Relaxed crystal structures

CaZn2In (Pmma), relaxed in r2SCAN:
{"group": "Pmma", "cell": {"a": 5.215, "b": 4.267, "c": 7.5}, "sites": [["Ca", "2e", 0.25, 0, 0.3093], ["Zn", "2b", 0, 0.5, 0], ["Zn", "2e", 0.25, 0, 0.9052], ["In", "2f", 0.25, 0.5, 0.6456]]}

YPtZn2 (Pmmn), relaxed in r2SCAN:
{"group": "Pmmn", "origin": 1, "cell": {"a": 5.757, "b": 4.298, "c": 5.98}, "sites": [["Y", "2a", 0, 0, 0.5794], ["Pt", "2b", 0, 0.5, 0.2385], ["Zn", "4f", 0.2419, 0, 0.1245]]}

YPtCd2 (Pmmn), no spin, relaxed in r2SCAN:
{"group": "Pmmn", "origin": 1, "cell": {"a": 5.844, "b": 4.554, "c": 6.508}, "sites": [["Y", "2a", 0, 0, 0.565], ["Pt", "2b", 0, 0.5, 0.2771], ["Cd", "4f", 0.2536, 0, 0.1326]]}

LaPtZn2 (Cmcm), relaxed in r2SCAN:
{"group": "Cmcm", "cell": {"a": 4.33, "b": 10.023, "c": 7.365}, "sites": [["La", "4c", 0, 0.4274, 0.25], ["Pt", "4c", 0, 0.7117, 0.25], ["Zn", "8f", 0, 0.1444, 0.0579]]}

YPtZn2 (Cmcm), relaxed in r2SCAN:
{"group": "Cmcm", "cell": {"a": 4.342, "b": 9.681, "c": 6.915}, "sites": [["Y", "4c", 0, 0.4177, 0.25], ["Pt", "4c", 0, 0.71, 0.25], ["Zn", "8f", 0, 0.1309, 0.0594]]}

YPdZn2 (Pmmn), relaxed in r2SCAN:
{"group": "Pmmn", "origin": 1, "cell": {"a": 5.906, "b": 4.325, "c": 5.807}, "sites": [["Y", "2a", 0, 0, 0.589], ["Pd", "2b", 0, 0.5, 0.2338], ["Zn", "4f", 0.2374, 0, 0.1265]]}

ScRhZn2 (Fm-3m), relaxed in r2SCAN:
{"group": "Fm-3m", "cell": {"a": 6.227}, "sites": [["Sc", "4a", 0, 0, 0], ["Rh", "4b", 0.5, 0.5, 0.5], ["Zn", "8c", 0.25, 0.25, 0.25]]}

YPtZn2 (Pmma), relaxed in r2SCAN:
{"group": "Pmma", "cell": {"a": 5.153, "b": 3.991, "c": 6.899}, "sites": [["Y", "2e", 0.25, 0, 0.3325], ["Zn", "2b", 0, 0.5, 0], ["Zn", "2e", 0.25, 0, 0.8845], ["Pt", "2f", 0.25, 0.5, 0.6393]]}

YPtZn2 (Pnma), relaxed in r2SCAN:
{"group": "Pnma", "cell": {"a": 7.707, "b": 7.197, "c": 5.347}, "sites": [["Y", "4c", 0.0418, 0.25, 0.6166], ["Pt", "4c", 0.3838, 0.25, 0.3674], ["Zn", "8d", 0.1738, 0.0565, 0.0976]]}

LaPtZn2 (Pnma), no spin, relaxed in r2SCAN:
{"group": "Pnma", "cell": {"a": 7.878, "b": 6.963, "c": 5.825}, "sites": [["La", "4c", 0.0434, 0.25, 0.6154], ["Pt", "4c", 0.3687, 0.25, 0.3429], ["Zn", "8d", 0.1591, 0.062, 0.0836]]}

YPtGa2 (Cmcm), no spin, relaxed in r2SCAN:
{"group": "Cmcm", "cell": {"a": 4.368, "b": 10.136, "c": 6.619}, "sites": [["Y", "4c", 0, 0.0861, 0.25], ["Pt", "4c", 0, 0.7974, 0.25], ["Ga", "8f", 0, 0.3697, 0.0535]]}

YPtZn2 (Cmcm), relaxed in r2SCAN:
{"group": "Cmcm", "cell": {"a": 5.607, "b": 12.205, "c": 4.288}, "sites": [["Y", "4c", 0, 0.2872, 0.25], ["Pt", "4c", 0, 0.8774, 0.25], ["Zn", "8g", 0.2573, 0.0609, 0.25]]}
